Relaxed structures from a DFT study of atomic H adsorbed on Si-terminated tetragonal MoSi2(112) precovered with 2.4 N(CH3)2 per nm²

They can include metastable forms and reference structures, such as a clean host or a free molecule. Learned potentials proposed many of the starting structures, and made any amorphous part.

A slab (C6H19Mo24N3Si60), relaxed in rev-vdW-DF2 with the first 48 atoms held:
112
Lattice="12.8556 0 0 -3.222 9.6417 0 0 0 25" pbc="T T F"
Si 3.178 3.18 6
Si 9.606 3.18 6
Si -0.039 6.394 6
Si 6.389 6.394 6
Si 3.172 9.608 6
Si 9.6 9.608 6
Si 5.609 2.397 6.673
Si 12.036 2.397 6.673
Si 2.392 5.611 6.673
Si 8.82 5.611 6.673
Si -0.825 8.825 6.673
Si 5.603 8.825 6.673
Mo 1.581 1.583 7.321
Mo 8.009 1.583 7.321
Mo 4.793 4.797 7.321
Mo 11.22 4.797 7.321
Mo 1.576 8.011 7.321
Mo 8.004 8.011 7.321
Si 3.982 0.769 7.968
Si 10.41 0.769 7.968
Si 0.765 3.983 7.968
Si 7.193 3.983 7.968
Si 3.977 7.197 7.968
Si 10.404 7.197 7.968
Si 3.196 3.199 8.641
Si 9.624 3.199 8.641
Si -0.02 6.413 8.641
Si 6.407 6.413 8.641
Si 3.191 9.627 8.641
Si 9.619 9.627 8.641
Mo 5.597 2.385 9.289
Mo 12.024 2.385 9.289
Mo 2.38 5.599 9.289
Mo 8.808 5.599 9.289
Mo -0.836 8.813 9.289
Mo 5.591 8.813 9.289
Si 1.57 1.571 9.937
Si 7.997 1.571 9.937
Si 4.781 4.785 9.937
Si 11.209 4.785 9.937
Si 1.564 7.999 9.937
Si 7.992 7.999 9.937
Si 4 0.787 10.609
Si 10.428 0.787 10.609
Si 0.784 4.001 10.609
Si 7.212 4.001 10.609
Si 3.995 7.215 10.609
Si 10.423 7.215 10.609
Mo 9.619 9.619 11.245
Mo 3.2 3.192 11.258
Mo 9.613 3.197 11.252
Mo -0.022 6.412 11.26
Mo 6.415 6.404 11.254
Mo 3.183 9.631 11.258
Si 5.605 2.412 11.841
Si -0.819 8.832 11.839
Si 12.037 2.404 11.862
Si 2.398 5.615 11.865
Si 8.826 5.611 11.86
Si 5.604 8.834 11.876
Si 1.57 1.579 12.748
Si 8.027 1.559 12.742
Si 1.586 8.003 12.727
Si 8.019 7.997 12.736
Si 4.785 4.8 12.757
Si 11.218 4.777 12.785
Mo 10.451 0.793 13.137
Mo 0.79 4.001 13.121
Mo 4.004 7.22 13.121
Mo 4.015 0.808 13.176
Mo 7.232 4.023 13.179
Mo -2.413 7.22 13.159
Si 9.636 3.131 13.839
Si 6.395 6.371 13.829
Si 9.598 9.593 13.824
Si 3.156 3.181 13.853
Si 0.009 6.343 13.851
Si 3.208 9.528 13.863
Si 5.811 2.3 14.282
Si -0.747 8.805 14.285
Si -0.641 2.354 14.495
Si 2.508 5.577 14.461
Si 8.995 5.563 14.496
Si 5.881 8.713 14.49
H 2.465 5.574 15.976
N -0.567 2.317 16.228
N 8.948 5.574 16.23
N 5.677 8.764 16.227
H 9.033 1.227 16.274
H 0.249 4.256 16.321
H 7.676 3.902 16.376
H 10.192 7.263 16.38
H 11.456 0.389 16.453
H 5.393 6.689 16.498
C 8.576 0.402 16.841
H 7.477 0.57 16.869
C -0.009 3.423 16.989
C 8.197 4.62 17.025
C 9.633 6.575 17.029
C 5.116 7.644 16.967
H 4.008 7.691 17.012
C 11.94 1.174 17.053
H -0.013 0.744 17.531
H 0.907 3.116 17.529
H 7.439 5.133 17.648
H 8.91 7.167 17.624
H -0.739 3.789 17.738
H 8.869 4.058 17.704
H 10.344 6.1 17.732
H 8.949 0.437 17.881
H 11.243 1.47 17.859
H 5.502 7.646 18.002

A slab (C6H19Mo24N3Si60), relaxed in rev-vdW-DF2 with the first 48 atoms held:
112
Lattice="12.8556 0 0 -3.222 9.6417 0 0 0 25" pbc="T T F"
Si 3.178 3.18 6
Si 9.606 3.18 6
Si -0.039 6.394 6
Si 6.389 6.394 6
Si 3.172 9.608 6
Si 9.6 9.608 6
Si 5.609 2.397 6.673
Si 12.036 2.397 6.673
Si 2.392 5.611 6.673
Si 8.82 5.611 6.673
Si -0.825 8.825 6.673
Si 5.603 8.825 6.673
Mo 1.581 1.583 7.321
Mo 8.009 1.583 7.321
Mo 4.793 4.797 7.321
Mo 11.22 4.797 7.321
Mo 1.576 8.011 7.321
Mo 8.004 8.011 7.321
Si 3.982 0.769 7.968
Si 10.41 0.769 7.968
Si 0.765 3.983 7.968
Si 7.193 3.983 7.968
Si 3.977 7.197 7.968
Si 10.404 7.197 7.968
Si 3.196 3.199 8.641
Si 9.624 3.199 8.641
Si -0.02 6.413 8.641
Si 6.407 6.413 8.641
Si 3.191 9.627 8.641
Si 9.619 9.627 8.641
Mo 5.597 2.385 9.289
Mo 12.024 2.385 9.289
Mo 2.38 5.599 9.289
Mo 8.808 5.599 9.289
Mo -0.836 8.813 9.289
Mo 5.591 8.813 9.289
Si 1.57 1.571 9.937
Si 7.997 1.571 9.937
Si 4.781 4.785 9.937
Si 11.209 4.785 9.937
Si 1.564 7.999 9.937
Si 7.992 7.999 9.937
Si 4 0.787 10.609
Si 10.428 0.787 10.609
Si 0.784 4.001 10.609
Si 7.212 4.001 10.609
Si 3.995 7.215 10.609
Si 10.423 7.215 10.609
Mo 9.621 9.614 11.246
Mo 3.197 3.196 11.255
Mo 9.615 3.199 11.259
Mo -0.03 6.414 11.256
Mo 6.415 6.406 11.259
Mo 3.187 9.627 11.253
Si 5.611 2.408 11.839
Si 8.816 5.622 11.842
Si 12.039 2.4 11.865
Si 2.401 5.616 11.861
Si -0.816 8.826 11.856
Si 5.6 8.837 11.877
Si 8.016 1.563 12.743
Si 11.24 4.773 12.732
Si 8.013 8.007 12.725
Si 1.579 1.569 12.764
Si 4.781 4.804 12.763
Si 1.569 8.004 12.766
Mo 10.45 0.793 13.139
Mo 0.792 4.001 13.119
Mo 4.002 7.223 13.121
Mo 4.006 0.799 13.153
Mo 7.227 4.02 13.18
Mo -2.4 7.233 13.181
Si 3.15 3.196 13.85
Si -0.013 6.354 13.841
Si 6.391 6.384 13.839
Si 9.604 9.583 13.818
Si 9.651 3.103 13.86
Si 3.195 9.543 13.856
Si 5.72 2.33 14.279
Si 9.047 5.494 14.285
Si -0.567 2.311 14.498
Si 2.426 5.653 14.458
Si 5.837 8.743 14.491
Si -0.736 8.869 14.495
H 2.412 5.621 15.974
N -0.494 2.276 16.231
N -0.726 8.82 16.229
N 5.614 8.796 16.224
H 9.142 1.241 16.301
H 0.318 4.216 16.318
H 3.88 0.754 16.391
H -2.135 7.261 16.377
H 11.545 0.342 16.462
H 5.14 6.751 16.47
C 8.616 0.449 16.854
H 7.535 0.707 16.876
C 4.932 7.725 16.935
H 3.83 7.87 16.937
C 3.388 0.003 17.026
C 0.079 3.378 16.986
C -1.421 7.81 17.007
C 12.025 1.132 17.058
H -0.709 7.08 17.443
H 0.079 0.71 17.529
H 1.012 3.07 17.499
H 0.95 9.033 17.515
H 2.826 0.53 17.82
H -0.631 3.734 17.757
H -1.979 8.275 17.841
H 8.982 0.439 17.895
H 11.331 1.423 17.868
H 5.275 7.691 17.984

A slab (C6H19Mo24N3Si60), relaxed in rev-vdW-DF2 with the first 48 atoms held:
112
Lattice="12.8556 0 0 -3.222 9.6417 0 0 0 25" pbc="T T F"
Si 3.178 3.18 6
Si 9.606 3.18 6
Si -0.039 6.394 6
Si 6.389 6.394 6
Si 3.172 9.608 6
Si 9.6 9.608 6
Si 5.609 2.397 6.673
Si 12.036 2.397 6.673
Si 2.392 5.611 6.673
Si 8.82 5.611 6.673
Si -0.825 8.825 6.673
Si 5.603 8.825 6.673
Mo 1.581 1.583 7.321
Mo 8.009 1.583 7.321
Mo 4.793 4.797 7.321
Mo 11.22 4.797 7.321
Mo 1.576 8.011 7.321
Mo 8.004 8.011 7.321
Si 3.982 0.769 7.968
Si 10.41 0.769 7.968
Si 0.765 3.983 7.968
Si 7.193 3.983 7.968
Si 3.977 7.197 7.968
Si 10.404 7.197 7.968
Si 3.196 3.199 8.641
Si 9.624 3.199 8.641
Si -0.02 6.413 8.641
Si 6.407 6.413 8.641
Si 3.191 9.627 8.641
Si 9.619 9.627 8.641
Mo 5.597 2.385 9.289
Mo 12.024 2.385 9.289
Mo 2.38 5.599 9.289
Mo 8.808 5.599 9.289
Mo -0.836 8.813 9.289
Mo 5.591 8.813 9.289
Si 1.57 1.571 9.937
Si 7.997 1.571 9.937
Si 4.781 4.785 9.937
Si 11.209 4.785 9.937
Si 1.564 7.999 9.937
Si 7.992 7.999 9.937
Si 4 0.787 10.609
Si 10.428 0.787 10.609
Si 0.784 4.001 10.609
Si 7.212 4.001 10.609
Si 3.995 7.215 10.609
Si 10.423 7.215 10.609
Mo 9.623 3.188 11.248
Mo 9.61 9.623 11.247
Mo 3.198 3.194 11.258
Mo -0.02 6.412 11.258
Mo 6.409 6.412 11.254
Mo 3.187 9.627 11.256
Si -0.813 8.833 11.844
Si 5.609 8.834 11.842
Si 5.603 2.41 11.872
Si 12.041 2.399 11.856
Si 2.398 5.616 11.863
Si 8.821 5.616 11.865
Si 8.011 1.579 12.73
Si 8.023 7.99 12.737
Si 1.565 1.579 12.753
Si 4.787 4.79 12.778
Si 11.218 4.785 12.762
Si 1.588 8 12.751
Mo 0.785 4.002 13.123
Mo 7.228 4.005 13.14
Mo -2.41 7.223 13.148
Mo 4.01 7.229 13.147
Mo 4.014 0.806 13.163
Mo 10.454 0.806 13.174
Si 9.611 3.149 13.822
Si 3.193 9.598 13.838
Si 9.603 9.6 13.83
Si 3.161 3.159 13.852
Si -0.005 6.348 13.856
Si 6.425 6.331 13.854
Si -0.759 8.838 14.294
Si 5.749 8.75 14.287
Si 5.83 2.335 14.498
Si -0.716 2.446 14.497
Si 9.056 5.509 14.49
Si 2.509 5.555 14.455
H 2.461 5.578 15.97
N -0.715 2.389 16.231
N 5.638 2.387 16.231
N 9.13 5.508 16.225
H 6.039 4.456 16.315
H 9.737 7.522 16.302
H 10.737 0.827 16.378
H 0.669 3.968 16.383
H 5.131 0.353 16.482
H 8.492 3.509 16.483
C 5.507 3.681 16.886
C 4.975 1.324 16.971
C 11.444 1.382 17.01
H 3.88 1.494 17.041
C 0.178 3.221 17.021
H 4.442 3.986 16.968
C 9.607 6.66 16.972
C 8.931 4.336 17.061
H 12.155 0.658 17.456
H 0.964 2.613 17.512
H 9.892 3.991 17.488
H 10.581 6.452 17.459
H 10.878 1.849 17.838
H -0.382 3.752 17.814
H 8.884 6.937 17.763
H 5.927 3.64 17.907
H 8.251 4.567 17.901
H 5.381 1.27 17.996

A slab (C6H19Mo24N3Si60), relaxed in rev-vdW-DF2 with the first 48 atoms held:
112
Lattice="12.8556 0 0 -3.222 9.6417 0 0 0 25" pbc="T T F"
Si 3.178 3.18 6
Si 9.606 3.18 6
Si -0.039 6.394 6
Si 6.389 6.394 6
Si 3.172 9.608 6
Si 9.6 9.608 6
Si 5.609 2.397 6.673
Si 12.036 2.397 6.673
Si 2.392 5.611 6.673
Si 8.82 5.611 6.673
Si -0.825 8.825 6.673
Si 5.603 8.825 6.673
Mo 1.581 1.583 7.321
Mo 8.009 1.583 7.321
Mo 4.793 4.797 7.321
Mo 11.22 4.797 7.321
Mo 1.576 8.011 7.321
Mo 8.004 8.011 7.321
Si 3.982 0.769 7.968
Si 10.41 0.769 7.968
Si 0.765 3.983 7.968
Si 7.193 3.983 7.968
Si 3.977 7.197 7.968
Si 10.404 7.197 7.968
Si 3.196 3.199 8.641
Si 9.624 3.199 8.641
Si -0.02 6.413 8.641
Si 6.407 6.413 8.641
Si 3.191 9.627 8.641
Si 9.619 9.627 8.641
Mo 5.597 2.385 9.289
Mo 12.024 2.385 9.289
Mo 2.38 5.599 9.289
Mo 8.808 5.599 9.289
Mo -0.836 8.813 9.289
Mo 5.591 8.813 9.289
Si 1.57 1.571 9.937
Si 7.997 1.571 9.937
Si 4.781 4.785 9.937
Si 11.209 4.785 9.937
Si 1.564 7.999 9.937
Si 7.992 7.999 9.937
Si 4 0.787 10.609
Si 10.428 0.787 10.609
Si 0.784 4.001 10.609
Si 7.212 4.001 10.609
Si 3.995 7.215 10.609
Si 10.423 7.215 10.609
Mo 3.196 3.196 11.257
Mo 9.619 3.192 11.258
Mo -0.018 6.412 11.251
Mo 6.409 6.408 11.253
Mo 3.19 9.625 11.252
Mo 9.611 9.624 11.25
Si 5.614 2.404 11.849
Si 5.606 8.84 11.842
Si 12.045 2.397 11.86
Si 2.396 5.614 11.861
Si 8.816 5.62 11.879
Si -0.818 8.831 11.862
Si 8.01 1.576 12.732
Si 4.78 4.806 12.738
Si 11.232 4.784 12.742
Si 8.019 7.988 12.747
Si 1.578 1.564 12.784
Si 1.575 8.005 12.765
Mo 0.79 3.999 13.126
Mo -2.406 7.221 13.139
Mo 4.008 7.226 13.137
Mo 4.012 0.799 13.152
Mo 10.454 0.812 13.174
Mo 7.221 4.013 13.156
Si 3.156 3.196 13.847
Si 9.627 3.16 13.832
Si -0.017 6.355 13.834
Si 9.618 9.565 13.835
Si 6.407 6.336 13.856
Si 3.188 9.581 13.853
Si 5.679 2.395 14.301
Si 5.765 8.748 14.284
Si -0.65 2.383 14.501
Si 9.126 5.496 14.501
Si 2.433 5.635 14.457
Si -0.69 8.787 14.489
H 2.419 5.627 15.973
N -0.684 2.362 16.234
N 8.922 5.551 16.236
N -0.613 8.761 16.224
H 3.325 1.096 16.328
H 9.045 7.656 16.277
H 10.876 0.709 16.379
H 0.598 4.024 16.376
H 8.683 3.473 16.52
H -1.368 6.801 16.451
C 8.607 6.83 16.857
H 7.51 6.992 16.914
C 3.15 0.233 16.986
C 11.417 1.412 17.029
C 0.035 3.343 17.029
C 8.397 4.425 16.991
C -0.869 7.585 17.039
H 7.289 4.45 17.058
H 0.075 7.17 17.444
H 0.888 9.607 17.469
H -0.665 3.946 17.64
H 12.089 0.833 17.693
H 10.676 1.93 17.669
H 0.748 2.849 17.717
H 2.443 0.537 17.782
H 9.009 6.869 17.885
H -1.52 7.84 17.895
H 8.804 4.438 18.019

A slab (C6H18Mo24N3Si60), relaxed in rev-vdW-DF2 with the first 48 atoms held:
111
Lattice="12.8556 0 0 -3.222 9.6417 0 0 0 25" pbc="T T F"
Si 3.178 3.18 6
Si 9.606 3.18 6
Si -0.039 6.394 6
Si 6.389 6.394 6
Si 3.172 9.608 6
Si 9.6 9.608 6
Si 5.609 2.397 6.673
Si 12.036 2.397 6.673
Si 2.392 5.611 6.673
Si 8.82 5.611 6.673
Si -0.825 8.825 6.673
Si 5.603 8.825 6.673
Mo 1.581 1.583 7.321
Mo 8.009 1.583 7.321
Mo 4.793 4.797 7.321
Mo 11.22 4.797 7.321
Mo 1.576 8.011 7.321
Mo 8.004 8.011 7.321
Si 3.982 0.769 7.968
Si 10.41 0.769 7.968
Si 0.765 3.983 7.968
Si 7.193 3.983 7.968
Si 3.977 7.197 7.968
Si 10.404 7.197 7.968
Si 3.196 3.199 8.641
Si 9.624 3.199 8.641
Si -0.02 6.413 8.641
Si 6.407 6.413 8.641
Si 3.191 9.627 8.641
Si 9.619 9.627 8.641
Mo 5.597 2.385 9.289
Mo 12.024 2.385 9.289
Mo 2.38 5.599 9.289
Mo 8.808 5.599 9.289
Mo -0.836 8.813 9.289
Mo 5.591 8.813 9.289
Si 1.57 1.571 9.937
Si 7.997 1.571 9.937
Si 4.781 4.785 9.937
Si 11.209 4.785 9.937
Si 1.564 7.999 9.937
Si 7.992 7.999 9.937
Si 4 0.787 10.609
Si 10.428 0.787 10.609
Si 0.784 4.001 10.609
Si 7.212 4.001 10.609
Si 3.995 7.215 10.609
Si 10.423 7.215 10.609
Mo -0.02 6.406 11.247
Mo 3.193 3.194 11.253
Mo 9.622 3.192 11.258
Mo 6.401 6.409 11.26
Mo 3.192 9.617 11.254
Mo 9.608 9.625 11.253
Si 5.613 2.406 11.848
Si 2.397 5.618 11.84
Si 5.598 8.843 11.842
Si 12.046 2.398 11.857
Si 8.821 5.618 11.876
Si -0.82 8.833 11.859
Si 8.014 1.571 12.738
Si 4.793 4.789 12.72
Si 11.235 4.783 12.746
Si 8.027 7.987 12.739
Si 1.579 1.562 12.792
Si 1.565 8.008 12.755
Mo 4.016 0.797 13.143
Mo -2.409 7.223 13.138
Mo 10.453 0.815 13.178
Mo 0.8 4.008 13.154
Mo 7.227 4.013 13.152
Mo 4.016 7.233 13.169
Si 3.205 3.155 13.846
Si 9.63 3.161 13.831
Si -0.035 6.38 13.83
Si 9.629 9.562 13.842
Si 6.429 6.322 13.86
Si 3.191 9.576 13.855
Si 5.757 2.342 14.306
Si 2.473 5.593 14.292
Si 5.865 8.695 14.285
Si -0.638 2.351 14.496
Si 9.141 5.487 14.5
Si -0.667 8.78 14.488
N -0.673 2.356 16.23
N 8.948 5.537 16.237
N -0.598 8.767 16.223
H 3.368 1.092 16.317
H 8.99 7.645 16.27
H 10.929 0.67 16.382
H 0.552 4.059 16.376
H 8.791 3.452 16.528
H -1.384 6.82 16.455
C 8.585 6.805 16.854
H 7.481 6.927 16.912
C 3.147 0.247 16.984
C 11.459 1.383 17.029
C 0.013 3.357 17.028
C 8.469 4.393 16.998
C -0.906 7.613 17.049
H 7.362 4.376 17.07
H 0.014 7.199 17.509
H 0.858 9.615 17.516
H -0.706 3.934 17.642
H 2.411 0.581 17.74
H 12.151 0.818 17.684
H 10.712 1.881 17.678
H 0.743 2.885 17.714
H 8.985 6.863 17.882
H -1.594 7.892 17.868
H 8.881 4.425 18.023
